Relaxed structures: Fd-3m ScNi2(111) on F-43m ZnTe(110)

5 cells of ScNi2(111) on 4 of ZnTe(110), with [1-21] along [1-10]; the film is strained by +2.8% and +0.7% in the plane and −1.1% along its normal. The learned potential PET-MAD placed the film on the substrate, for up to three pairs of terminations. DFT then relaxed up to 6 Å on each side of the interface, with the rest of the substrate held and the rest of the film rigid, and the same atoms of each slab alone.

The interface (60 Ni, 30 Sc, 36 Te and 36 Zn atoms), relaxed in r2SCAN+rVV10:
162
Lattice="-8.606 0 0 -4.303 -12.1707 0 0 0 43.2" pbc="T T F"
Te -10.761 -7.771 7.034
Te -6.458 -7.771 7.034
Te -6.458 -1.685 7.034
Te -2.155 -1.685 7.034
Zn -8.611 -6.551 7.762
Zn -4.308 -6.551 7.762
Zn -8.611 -0.466 7.762
Zn -4.308 -0.466 7.762
Zn -10.759 -9.112 9.295
Zn -6.456 -9.112 9.295
Zn -6.456 -3.026 9.295
Zn -2.153 -3.026 9.295
Te -8.609 -10.642 9.399
Te -4.306 -10.642 9.399
Te -8.609 -4.557 9.399
Te -4.306 -4.557 9.399
Te -10.757 -7.623 11.503
Te -6.454 -7.623 11.503
Zn -8.605 -6.096 11.546
Zn -4.302 -6.096 11.546
Te -6.454 -1.538 11.503
Te -2.151 -1.538 11.503
Zn -8.605 -0.011 11.546
Zn -4.302 -0.011 11.546
Te -8.606 -10.649 13.669
Te -4.303 -10.649 13.669
Zn -10.758 -9.128 13.669
Zn -6.455 -9.128 13.669
Te -8.606 -4.564 13.669
Te -4.303 -4.564 13.669
Zn -6.455 -3.043 13.669
Zn -2.151 -3.043 13.669
Te -10.758 -7.607 15.821
Te -6.455 -7.607 15.821
Zn -8.606 -6.085 15.821
Zn -4.303 -6.085 15.821
Te -6.455 -1.521 15.821
Te -2.151 -1.521 15.821
Zn -4.303 0 15.821
Zn 0 0 15.821
Te -8.606 -10.649 17.972
Te -4.303 -10.649 17.972
Zn -10.758 -9.128 17.972
Zn -6.455 -9.128 17.972
Te -8.606 -4.564 17.972
Te -4.303 -4.564 17.972
Zn -6.455 -3.043 17.972
Zn -2.151 -3.043 17.972
Te -10.748 -7.576 20.093
Te -6.457 -7.59 20.138
Zn -8.603 -6.066 20.144
Zn -4.3 -6.08 20.14
Te -6.457 -1.546 20.099
Te -2.117 -1.523 20.085
Zn -4.298 -0.073 20.056
Zn -8.579 -0.041 20.063
Zn -10.743 -9.281 22.072
Zn -6.439 -9.301 22.118
Te -8.617 -10.784 22.199
Te -4.287 -10.755 22.248
Te -4.262 -4.477 22.267
Zn -6.464 -3.01 22.263
Zn -2.082 -2.975 22.254
Te -8.572 -4.633 22.393
Te -10.884 -7.75 24.284
Te -2.127 -1.434 24.432
Te -6.646 -1.546 24.493
Zn -8.692 -11.981 24.555
Te -6.688 -8.318 24.584
Zn -3.872 -10.06 24.813
Zn -6.848 -5.302 24.818
Zn -4.082 -4.964 24.856
Sc -9.743 -5.118 25.134
Sc -8.843 -9.553 26.166
Sc -4.416 -7.415 26.328
Sc -4.445 -2.436 26.286
Sc -8.642 -0.248 26.265
Ni -10.139 -11.998 26.454
Ni -5.72 -9.82 26.481
Ni -1.63 -2.669 26.553
Ni -10.245 -7.285 26.672
Ni -5.57 -4.94 26.695
Sc -7.562 -3.183 26.872
Sc -7.312 -12.084 27.14
Sc -7.483 -6.902 27.078
Sc -11.624 -9.868 27.391
Sc -2.987 -4.899 27.439
Ni -7.273 -9.756 28.449
Ni -9.427 -10.979 28.535
Ni -5.162 -11.034 28.511
Ni -9.417 -8.546 28.546
Ni -0.835 -1.318 28.48
Ni -5.126 -1.212 28.498
Ni -7.256 -0.068 28.516
Ni -5.154 -8.593 28.594
Ni -2.994 -7.373 28.647
Ni -9.457 -6.126 28.615
Ni -9.467 -3.725 28.601
Ni -5.152 -3.657 28.62
Ni -2.99 -2.45 28.574
Ni -5.144 -6.171 28.662
Ni -7.253 -4.934 28.682
Sc -7.272 -2.431 29.896
Sc -7.264 -7.395 30.038
Sc -2.991 -0.067 30.048
Sc -11.589 -9.785 30.186
Sc -3.023 -4.899 30.225
Ni -8.679 -9.788 30.491
Ni -8.729 -4.91 30.545
Ni -4.425 -2.435 30.524
Ni -0.105 -0.065 30.481
Ni -4.427 -7.381 30.559
Sc -5.848 -9.824 30.983
Sc -10.099 -7.339 30.98
Sc -5.891 -4.89 31.014
Sc -1.48 -2.471 30.975
Sc -5.825 -0.058 30.985
Ni -12.296 -11.008 32.458
Ni -7.992 -10.996 32.459
Ni -10.134 -9.784 32.459
Ni -7.993 -8.574 32.458
Ni -3.689 -8.562 32.459
Ni -5.831 -7.35 32.459
Ni -7.992 -6.128 32.459
Ni -3.69 -6.14 32.458
Ni -10.134 -4.916 32.459
Ni -7.993 -3.706 32.458
Ni -3.689 -3.694 32.459
Ni -5.831 -2.482 32.459
Ni -7.992 -1.26 32.459
Ni -3.69 -1.272 32.458
Ni -1.528 -0.048 32.459
Sc -5.836 -9.787 33.955
Sc -10.139 -7.353 33.955
Sc -5.835 -4.919 33.955
Sc -1.533 -2.485 33.955
Sc -5.836 -0.051 33.955
Ni -11.568 -9.785 34.363
Ni -7.265 -7.351 34.363
Ni -2.962 -4.917 34.363
Ni -7.265 -2.483 34.363
Ni -2.962 -0.049 34.363
Sc -8.687 -9.787 35.11
Sc -4.384 -7.353 35.11
Sc -8.687 -4.919 35.11
Sc -4.384 -2.484 35.11
Sc -0.081 -0.05 35.11
Ni -10.828 -11.023 36.208
Ni -6.523 -10.986 36.208
Ni -4.418 -9.789 36.207
Ni -10.826 -8.552 36.208
Ni -6.525 -8.589 36.208
Ni -8.721 -7.355 36.207
Ni -2.222 -6.155 36.208
Ni -6.523 -6.117 36.208
Ni -4.418 -4.921 36.207
Ni -6.525 -3.721 36.208
Ni -2.22 -3.683 36.208
Ni -8.721 -2.486 36.207
Ni -2.222 -1.287 36.208
Ni -6.523 -1.249 36.208
Ni -4.418 -0.052 36.207

The strained slab of Fd-3m ScNi2(111) alone (60 Ni and 30 Sc atoms), relaxed in r2SCAN+rVV10:
90
Lattice="-8.606 0 0 -4.303 -12.1707 0 0 0 23.04" pbc="T T F"
Sc -8.746 -9.806 6.478
Sc -4.443 -7.372 6.478
Sc -8.746 -4.937 6.478
Sc -4.443 -2.503 6.478
Sc -0.14 -0.069 6.478
Ni -5.856 -9.803 6.947
Ni -10.159 -7.369 6.947
Ni -5.856 -4.935 6.947
Ni -1.553 -2.501 6.947
Ni -5.856 -0.066 6.947
Sc -11.584 -9.805 7.568
Sc -7.281 -7.371 7.568
Sc -2.978 -4.936 7.568
Sc -7.281 -2.502 7.568
Sc -2.978 -0.068 7.568
Ni -9.432 -11.011 8.875
Ni -5.128 -11.026 8.874
Ni -7.3 -9.802 8.875
Ni -9.431 -8.592 8.874
Ni -5.129 -8.577 8.875
Ni -2.997 -7.368 8.875
Ni -5.128 -6.158 8.874
Ni -9.432 -6.143 8.875
Ni -7.3 -4.934 8.875
Ni -9.431 -3.723 8.874
Ni -5.129 -3.709 8.875
Ni -2.997 -2.5 8.875
Ni -5.128 -1.289 8.874
Ni -0.826 -1.274 8.875
Ni -7.3 -0.065 8.875
Sc -11.591 -9.799 10.442
Sc -7.288 -7.365 10.442
Sc -2.985 -4.931 10.442
Sc -7.288 -2.497 10.442
Sc -2.985 -0.062 10.442
Ni -8.716 -9.801 10.844
Ni -4.413 -7.366 10.844
Ni -8.716 -4.932 10.844
Ni -4.413 -2.498 10.844
Ni -0.11 -0.064 10.844
Sc -5.833 -9.8 11.297
Sc -10.136 -7.366 11.297
Sc -5.833 -4.932 11.297
Sc -1.53 -2.498 11.297
Sc -5.833 -0.063 11.297
Ni -12.299 -11.022 12.778
Ni -7.995 -11.01 12.779
Ni -10.138 -9.798 12.78
Ni -7.996 -8.588 12.778
Ni -3.692 -8.576 12.779
Ni -5.835 -7.364 12.78
Ni -3.693 -6.154 12.778
Ni -7.995 -6.142 12.779
Ni -10.138 -4.93 12.78
Ni -7.996 -3.72 12.778
Ni -3.692 -3.708 12.779
Ni -5.835 -2.496 12.78
Ni -7.995 -1.274 12.779
Ni -3.693 -1.286 12.778
Ni -1.532 -0.062 12.78
Sc -5.839 -9.801 14.275
Sc -10.142 -7.367 14.275
Sc -5.839 -4.933 14.275
Sc -1.536 -2.499 14.275
Sc -5.839 -0.065 14.275
Ni -11.571 -9.8 14.683
Ni -7.268 -7.365 14.683
Ni -2.965 -4.931 14.683
Ni -7.268 -2.497 14.683
Ni -2.965 -0.063 14.683
Sc -8.69 -9.801 15.43
Sc -4.387 -7.367 15.43
Sc -8.69 -4.933 15.43
Sc -4.387 -2.498 15.43
Sc -0.085 -0.064 15.43
Ni -10.831 -11.037 16.528
Ni -6.526 -11 16.528
Ni -4.421 -9.803 16.527
Ni -10.829 -8.566 16.528
Ni -6.528 -8.603 16.528
Ni -8.724 -7.369 16.527
Ni -2.225 -6.169 16.528
Ni -6.526 -6.131 16.528
Ni -4.421 -4.935 16.527
Ni -6.528 -3.735 16.528
Ni -2.223 -3.697 16.528
Ni -8.724 -2.5 16.527
Ni -6.526 -1.263 16.528
Ni -2.225 -1.301 16.528
Ni -4.421 -0.066 16.527

The interface (60 Ni, 30 Sc, 36 Te and 36 Zn atoms), relaxed in r2SCAN+rVV10:
162
Lattice="-8.606 0 0 -4.303 -12.1707 0 0 0 43.2" pbc="T T F"
Te -10.761 -7.771 6.923
Te -6.458 -7.771 6.923
Te -6.458 -1.685 6.923
Te -2.155 -1.685 6.923
Zn -8.611 -6.551 7.651
Zn -4.308 -6.551 7.651
Zn -8.611 -0.466 7.651
Zn -4.308 -0.466 7.651
Zn -10.759 -9.112 9.184
Zn -6.456 -9.112 9.184
Zn -6.456 -3.026 9.184
Zn -2.153 -3.026 9.184
Te -8.609 -10.642 9.289
Te -4.306 -10.642 9.289
Te -8.609 -4.557 9.289
Te -4.306 -4.557 9.289
Te -10.757 -7.623 11.392
Te -6.454 -7.623 11.392
Zn -8.605 -6.096 11.436
Zn -4.302 -6.096 11.436
Te -6.454 -1.538 11.392
Te -2.151 -1.538 11.392
Zn -8.605 -0.011 11.436
Zn -4.302 -0.011 11.436
Te -8.606 -10.649 13.558
Te -4.303 -10.649 13.558
Zn -10.758 -9.128 13.558
Zn -6.455 -9.128 13.558
Te -8.606 -4.564 13.558
Te -4.303 -4.564 13.558
Zn -6.455 -3.043 13.558
Zn -2.151 -3.043 13.558
Te -10.758 -7.607 15.71
Te -6.455 -7.607 15.71
Zn -8.606 -6.085 15.71
Zn -4.303 -6.085 15.71
Te -6.455 -1.521 15.71
Te -2.151 -1.521 15.71
Zn -4.303 0 15.71
Zn 0 0 15.71
Te -8.606 -10.649 17.861
Te -4.303 -10.649 17.861
Zn -10.758 -9.128 17.861
Zn -6.455 -9.128 17.861
Te -8.606 -4.564 17.861
Te -4.303 -4.564 17.861
Zn -6.455 -3.043 17.861
Zn -2.151 -3.043 17.861
Te -2.137 -1.418 19.929
Te -10.73 -7.64 19.998
Te -6.429 -7.583 19.958
Zn -8.578 -6.101 20.001
Zn -4.264 -6.112 19.987
Te -6.474 -1.529 20.039
Zn -4.355 -0.014 20.002
Zn -12.866 -12.113 20.054
Zn -2.09 -3.156 21.816
Zn -10.773 -9.297 22.045
Zn -6.52 -9.081 22.065
Te -8.562 -4.608 22.143
Te -4.298 -4.539 22.1
Te -8.547 -10.737 22.259
Te -4.45 -10.667 22.334
Zn -6.487 -2.986 22.306
Te -10.765 -7.42 24.036
Te -6.535 -0.965 24.098
Te -7.146 -7.539 24.255
Te -1.857 -2.313 24.361
Zn -7.629 -12.113 24.72
Zn -3.411 -4.981 24.71
Zn -11.84 -9.831 24.799
Zn -6.11 -4.877 24.758
Sc -8.977 -5.093 25.146
Sc -4.688 -12.114 25.249
Sc -8.958 -9.693 25.282
Sc -4.694 -2.527 25.42
Sc -4.664 -7.46 25.522
Ni -2.523 -3.714 26.641
Ni -11.12 -11.012 26.733
Ni -6.837 -10.976 26.671
Ni -4.7 -9.799 26.739
Ni -6.862 -8.588 26.701
Ni -2.501 -6.146 26.73
Ni -4.707 -4.962 26.739
Ni -6.892 -3.714 26.714
Ni -8.992 -2.487 26.727
Ni -6.839 -1.277 26.703
Ni -11.099 -8.577 26.774
Ni -8.985 -7.354 26.816
Ni -6.89 -6.162 26.752
Ni -2.575 -1.247 26.763
Ni -4.698 -0.014 26.754
Sc -8.986 -9.812 28.238
Sc -8.981 -4.895 28.156
Sc -0.393 -0.062 28.199
Sc -4.731 -2.482 28.286
Sc -4.722 -7.345 28.355
Ni -6.148 -9.784 28.637
Ni -1.842 -2.508 28.645
Ni -10.439 -7.341 28.68
Ni -6.114 -4.922 28.663
Ni -6.16 -0.077 28.655
Sc -11.834 -9.791 29.091
Sc -7.582 -7.347 29.127
Sc -3.21 -4.904 29.056
Sc -7.585 -2.481 29.101
Sc -3.232 -0.074 29.096
Ni -9.713 -11.008 30.587
Ni -5.407 -11.01 30.574
Ni -7.563 -9.793 30.599
Ni -9.709 -8.572 30.602
Ni -5.412 -8.58 30.605
Ni -3.248 -7.35 30.619
Ni -9.711 -6.129 30.598
Ni -5.42 -6.13 30.617
Ni -7.575 -4.913 30.585
Ni -9.719 -3.706 30.597
Ni -5.419 -3.706 30.601
Ni -3.254 -2.489 30.604
Ni -5.41 -1.265 30.605
Ni -1.107 -1.27 30.584
Ni -7.562 -0.053 30.601
Sc -11.874 -9.79 32.089
Sc -7.571 -7.356 32.089
Sc -3.268 -4.922 32.089
Sc -7.571 -2.488 32.089
Sc -3.268 -0.054 32.089
Ni -8.995 -9.79 32.533
Ni -4.692 -7.355 32.533
Ni -8.995 -4.921 32.533
Ni -4.692 -2.487 32.533
Ni -0.388 -0.053 32.533
Sc -6.114 -9.79 32.992
Sc -10.417 -7.356 32.992
Sc -6.114 -4.922 32.992
Sc -1.811 -2.487 32.992
Sc -6.114 -0.053 32.992
Ni -10.421 -9.791 34.45
Ni -6.117 -7.357 34.45
Ni -1.815 -4.923 34.45
Ni -6.117 -2.489 34.45
Ni -1.815 -0.055 34.45
Ni -8.265 -11.003 34.456
Ni -3.967 -11.004 34.454
Ni -8.27 -8.57 34.454
Ni -3.962 -8.569 34.456
Ni -8.265 -6.134 34.456
Ni -3.967 -6.136 34.454
Ni -8.27 -3.701 34.454
Ni -3.962 -3.7 34.456
Ni -8.265 -1.266 34.456
Ni -3.967 -1.267 34.454
Sc -6.116 -9.793 35.925
Sc -10.419 -7.359 35.925
Sc -6.116 -4.925 35.925
Sc -1.813 -2.491 35.925
Sc -6.116 -0.057 35.925
Ni -11.831 -9.787 36.313
Ni -7.528 -7.353 36.313
Ni -3.225 -4.919 36.313
Ni -7.528 -2.485 36.313
Ni -3.225 -0.051 36.313

The strained slab of Fd-3m ScNi2(111) alone (60 Ni and 30 Sc atoms), relaxed in r2SCAN+rVV10:
90
Lattice="-8.606 0 0 -4.303 -12.1707 0 0 0 24" pbc="T T F"
Sc -8.997 -9.78 6.579
Sc -4.694 -7.346 6.579
Sc -8.997 -4.912 6.579
Sc -4.694 -2.478 6.579
Sc -0.391 -0.044 6.579
Ni -6.865 -11.013 7.847
Ni -11.168 -8.579 7.847
Ni -6.864 -6.144 7.847
Ni -2.562 -3.71 7.847
Ni -6.864 -1.276 7.847
Ni -11.164 -10.98 7.851
Ni -4.677 -9.781 7.86
Ni -6.861 -8.546 7.851
Ni -8.98 -7.347 7.86
Ni -2.558 -6.111 7.851
Ni -4.677 -4.913 7.86
Ni -6.861 -3.677 7.851
Ni -8.98 -2.479 7.86
Ni -2.558 -1.243 7.851
Ni -4.677 -0.044 7.86
Sc -9.007 -9.777 9.381
Sc -4.705 -7.343 9.381
Sc -9.008 -4.909 9.381
Sc -4.705 -2.474 9.381
Sc -0.402 -0.04 9.381
Ni -6.135 -9.778 9.753
Ni -10.438 -7.344 9.753
Ni -6.135 -4.91 9.753
Ni -1.832 -2.476 9.753
Ni -6.135 -0.042 9.753
Sc -11.855 -9.777 10.245
Sc -7.552 -7.343 10.245
Sc -3.249 -4.909 10.245
Sc -7.552 -2.475 10.245
Sc -3.249 -0.041 10.245
Ni -9.711 -10.998 11.717
Ni -5.408 -10.989 11.718
Ni -7.551 -9.777 11.72
Ni -9.711 -8.555 11.718
Ni -5.408 -8.564 11.717
Ni -3.248 -7.342 11.72
Ni -9.711 -6.13 11.717
Ni -5.408 -6.12 11.718
Ni -7.551 -4.908 11.72
Ni -9.711 -3.686 11.718
Ni -5.408 -3.696 11.717
Ni -3.248 -2.474 11.72
Ni -5.408 -1.252 11.718
Ni -1.105 -1.261 11.717
Ni -7.551 -0.04 11.72
Sc -11.864 -9.777 13.211
Sc -7.561 -7.343 13.211
Sc -3.258 -4.909 13.211
Sc -7.561 -2.475 13.211
Sc -3.258 -0.04 13.211
Ni -8.985 -9.776 13.655
Ni -4.682 -7.342 13.655
Ni -8.985 -4.908 13.655
Ni -4.682 -2.474 13.655
Ni -0.379 -0.04 13.655
Sc -6.105 -9.777 14.114
Sc -10.408 -7.342 14.114
Sc -6.105 -4.908 14.114
Sc -1.802 -2.474 14.114
Sc -6.105 -0.04 14.114
Ni -8.256 -10.989 15.578
Ni -3.958 -10.991 15.576
Ni -10.411 -9.778 15.572
Ni -8.261 -8.556 15.576
Ni -3.953 -8.555 15.578
Ni -6.108 -7.344 15.572
Ni -8.256 -6.121 15.578
Ni -3.958 -6.122 15.576
Ni -1.805 -4.91 15.572
Ni -8.261 -3.688 15.576
Ni -3.953 -3.687 15.578
Ni -6.108 -2.476 15.572
Ni -8.256 -1.253 15.578
Ni -3.958 -1.254 15.576
Ni -1.805 -0.042 15.572
Sc -6.107 -9.78 17.047
Sc -10.41 -7.346 17.047
Sc -6.107 -4.911 17.047
Sc -1.804 -2.477 17.047
Sc -6.107 -0.043 17.047
Ni -11.822 -9.774 17.435
Ni -7.519 -7.34 17.435
Ni -3.216 -4.906 17.435
Ni -7.519 -2.472 17.435
Ni -3.216 -0.038 17.435

The interface (60 Ni, 30 Sc, 36 Te and 36 Zn atoms), relaxed in r2SCAN+rVV10:
162
Lattice="-8.606 0 0 -4.303 -12.1707 0 0 0 43.2" pbc="T T F"
Te -10.761 -7.771 6.898
Te -6.458 -7.771 6.898
Te -6.458 -1.685 6.898
Te -2.155 -1.685 6.898
Zn -8.611 -6.551 7.626
Zn -4.308 -6.551 7.626
Zn -8.611 -0.466 7.626
Zn -4.308 -0.466 7.626
Zn -10.759 -9.112 9.159
Zn -6.456 -9.112 9.159
Zn -6.456 -3.026 9.159
Zn -2.153 -3.026 9.159
Te -8.609 -10.642 9.264
Te -4.306 -10.642 9.264
Te -8.609 -4.557 9.264
Te -4.306 -4.557 9.264
Te -10.757 -7.623 11.367
Te -6.454 -7.623 11.367
Zn -8.605 -6.096 11.411
Zn -4.302 -6.096 11.411
Te -6.454 -1.538 11.367
Te -2.151 -1.538 11.367
Zn -8.605 -0.011 11.411
Zn -4.302 -0.011 11.411
Te -8.606 -10.649 13.533
Te -4.303 -10.649 13.533
Zn -10.758 -9.128 13.533
Zn -6.455 -9.128 13.533
Te -8.606 -4.564 13.533
Te -4.303 -4.564 13.533
Zn -6.455 -3.043 13.533
Zn -2.151 -3.043 13.533
Te -10.758 -7.607 15.685
Te -6.455 -7.607 15.685
Zn -8.606 -6.085 15.685
Zn -4.303 -6.085 15.685
Te -6.455 -1.521 15.685
Te -2.151 -1.521 15.685
Zn -4.303 0 15.685
Zn 0 0 15.685
Te -8.606 -10.649 17.836
Te -4.303 -10.649 17.836
Zn -10.758 -9.128 17.836
Zn -6.455 -9.128 17.836
Te -8.606 -4.564 17.836
Te -4.303 -4.564 17.836
Zn -6.455 -3.043 17.836
Zn -2.151 -3.043 17.836
Zn -8.591 -6.138 19.938
Te -2.153 -1.491 19.945
Zn -12.901 -12.167 19.985
Zn -8.619 -12.148 20.01
Te -10.738 -7.642 20.018
Te -6.438 -7.62 19.968
Zn -4.277 -6.099 20.02
Te -6.451 -1.494 19.964
Zn -2.159 -3.274 21.838
Zn -6.551 -9.251 22.002
Te -8.513 -4.57 22.028
Te -4.286 -10.588 22.1
Zn -6.378 -3.003 22.082
Zn -10.645 -9.159 22.212
Te -4.342 -4.622 22.239
Te -8.622 -10.819 22.279
Te -10.911 -7.295 24.135
Te -2.2 -1.812 24.094
Zn -4.747 -11.856 24.28
Te -6.785 -7.888 24.272
Zn -8.506 -5.82 24.324
Te -6.844 -1.824 24.474
Zn -8.02 -11.615 24.876
Zn -3.734 -4.497 24.949
Ni -1.439 -3.262 26.143
Ni -11.988 -11.765 26.23
Ni -5.679 -10.499 26.178
Ni -7.77 -9.343 26.161
Ni -9.947 -8.162 26.237
Ni -10.04 -5.632 26.151
Ni -7.767 -4.38 26.169
Ni -5.641 -3.237 26.241
Ni -3.51 -2.021 26.234
Ni -1.395 -0.731 26.242
Ni -9.824 -10.585 26.323
Ni -5.572 -8.051 26.345
Ni -3.52 -6.792 26.272
Ni -5.603 -5.582 26.296
Ni -5.534 -0.725 26.251
Sc -7.814 -6.821 27.177
Sc -3.456 -9.335 27.261
Sc -7.826 -1.986 27.306
Sc -7.725 -11.713 27.598
Sc -3.502 -4.42 27.622
Ni -4.887 -11.686 28.09
Ni -9.12 -9.267 28.14
Ni -9.25 -4.435 28.053
Ni -4.851 -6.84 28.19
Ni -4.869 -1.985 28.155
Sc -6.296 -9.196 28.54
Sc -10.594 -6.915 28.519
Sc -6.386 -4.433 28.542
Sc -1.986 -2.009 28.536
Sc -10.618 -11.733 28.57
Ni -6.293 -11.712 30.044
Ni -4.138 -10.484 30.018
Ni -10.61 -9.285 30.031
Ni -8.458 -5.647 30.006
Ni -2 -4.424 30.046
Ni -8.463 -3.193 30.003
Ni -6.325 -1.985 30.033
Ni -8.456 -0.77 30.017
Ni -8.446 -10.504 30.061
Ni -8.449 -8.06 30.051
Ni -4.136 -8.067 30.057
Ni -6.321 -6.848 30.052
Ni -4.159 -5.621 30.08
Ni -4.159 -3.197 30.069
Ni -4.15 -0.765 30.062
Sc -10.609 -11.714 31.508
Sc -6.306 -9.28 31.508
Sc -10.609 -6.846 31.508
Sc -6.306 -4.412 31.508
Sc -2.003 -1.978 31.508
Ni -7.73 -11.716 31.986
Ni -3.427 -9.282 31.986
Ni -7.73 -6.848 31.986
Ni -3.427 -4.414 31.986
Ni -7.73 -1.98 31.986
Sc -4.85 -11.714 32.39
Sc -9.153 -9.28 32.39
Sc -4.85 -6.846 32.39
Sc -9.153 -4.411 32.39
Sc -4.85 -1.977 32.39
Ni -9.155 -11.718 33.944
Ni -11.313 -10.499 33.946
Ni -7.011 -10.505 33.945
Ni -4.852 -9.284 33.944
Ni -11.314 -8.071 33.945
Ni -7.01 -8.065 33.946
Ni -9.155 -6.85 33.944
Ni -7.011 -5.637 33.945
Ni -2.707 -5.63 33.946
Ni -4.852 -4.416 33.944
Ni -7.01 -3.196 33.946
Ni -2.708 -3.203 33.945
Ni -9.155 -1.982 33.944
Ni -7.011 -0.769 33.945
Ni -2.707 -0.762 33.946
Sc -4.856 -11.72 35.301
Sc -9.159 -9.286 35.301
Sc -4.856 -6.852 35.301
Sc -9.159 -4.418 35.301
Sc -4.856 -1.983 35.301
Ni -10.584 -11.72 35.87
Ni -6.281 -9.286 35.87
Ni -10.584 -6.852 35.87
Ni -6.281 -4.418 35.87
Ni -1.978 -1.984 35.87
Sc -7.697 -11.716 36.317
Sc -3.394 -9.282 36.317
Sc -7.697 -6.848 36.317
Sc -3.394 -4.414 36.317
Sc -7.697 -1.98 36.317

The strained slab of Fd-3m ScNi2(111) alone (60 Ni and 30 Sc atoms), relaxed in r2SCAN+rVV10:
90
Lattice="-8.606 0 0 -4.303 -12.1707 0 0 0 23.04" pbc="T T F"
Ni -12.029 -11.74 6.508
Ni -9.908 -10.535 6.508
Ni -5.606 -10.51 6.509
Ni -7.726 -9.306 6.507
Ni -9.909 -8.076 6.509
Ni -5.604 -8.1 6.508
Ni -3.423 -6.872 6.508
Ni -9.908 -5.666 6.509
Ni -5.606 -5.642 6.509
Ni -7.726 -4.438 6.507
Ni -5.604 -3.232 6.508
Ni -1.303 -3.208 6.509
Ni -3.423 -2.003 6.508
Ni -5.606 -0.774 6.508
Ni -1.301 -0.798 6.508
Sc -7.748 -11.741 7.602
Sc -3.444 -9.307 7.603
Sc -7.747 -6.873 7.603
Sc -3.444 -4.438 7.604
Sc -7.747 -2.005 7.602
Ni -4.866 -11.739 8.342
Ni -9.169 -9.305 8.342
Ni -4.866 -6.871 8.343
Ni -9.169 -4.437 8.342
Ni -4.867 -2.003 8.342
Sc -10.597 -11.739 8.77
Sc -6.294 -9.304 8.77
Sc -10.597 -6.87 8.77
Sc -6.294 -4.436 8.77
Sc -1.99 -2.001 8.77
Ni -6.294 -11.739 10.257
Ni -8.437 -10.524 10.255
Ni -4.139 -10.518 10.256
Ni -10.597 -9.306 10.256
Ni -8.442 -8.084 10.256
Ni -4.134 -8.09 10.255
Ni -6.294 -6.871 10.257
Ni -8.437 -5.655 10.255
Ni -4.139 -5.65 10.256
Ni -1.991 -4.437 10.256
Ni -8.442 -3.216 10.256
Ni -4.134 -3.221 10.255
Ni -6.294 -2.003 10.257
Ni -8.437 -0.787 10.255
Ni -4.139 -0.782 10.256
Sc -10.599 -11.736 11.721
Sc -6.296 -9.302 11.721
Sc -10.599 -6.868 11.721
Sc -6.296 -4.434 11.721
Sc -1.993 -2 11.721
Ni -7.721 -11.738 12.199
Ni -3.417 -9.304 12.199
Ni -7.721 -6.87 12.199
Ni -3.417 -4.436 12.199
Ni -7.721 -2.002 12.199
Sc -4.841 -11.736 12.603
Sc -9.144 -9.302 12.603
Sc -4.841 -6.868 12.603
Sc -9.144 -4.434 12.603
Sc -4.841 -1.999 12.603
Ni -9.146 -11.741 14.157
Ni -11.303 -10.521 14.159
Ni -7.002 -10.527 14.158
Ni -4.843 -9.306 14.157
Ni -11.305 -8.093 14.158
Ni -7 -8.087 14.159
Ni -9.146 -6.872 14.157
Ni -7.002 -5.659 14.158
Ni -2.697 -5.653 14.159
Ni -4.843 -4.438 14.157
Ni -7 -3.219 14.159
Ni -2.699 -3.225 14.158
Ni -9.146 -2.004 14.157
Ni -7.002 -0.791 14.158
Ni -2.697 -0.784 14.159
Sc -4.847 -11.742 15.514
Sc -9.15 -9.308 15.514
Sc -4.847 -6.874 15.514
Sc -9.15 -4.44 15.514
Sc -4.847 -2.006 15.514
Ni -10.575 -11.743 16.083
Ni -6.272 -9.309 16.083
Ni -10.575 -6.874 16.083
Ni -6.272 -4.44 16.083
Ni -1.969 -2.006 16.083
Sc -7.688 -11.739 16.53
Sc -3.385 -9.304 16.53
Sc -7.688 -6.87 16.53
Sc -3.385 -4.436 16.53
Sc -7.688 -2.002 16.53
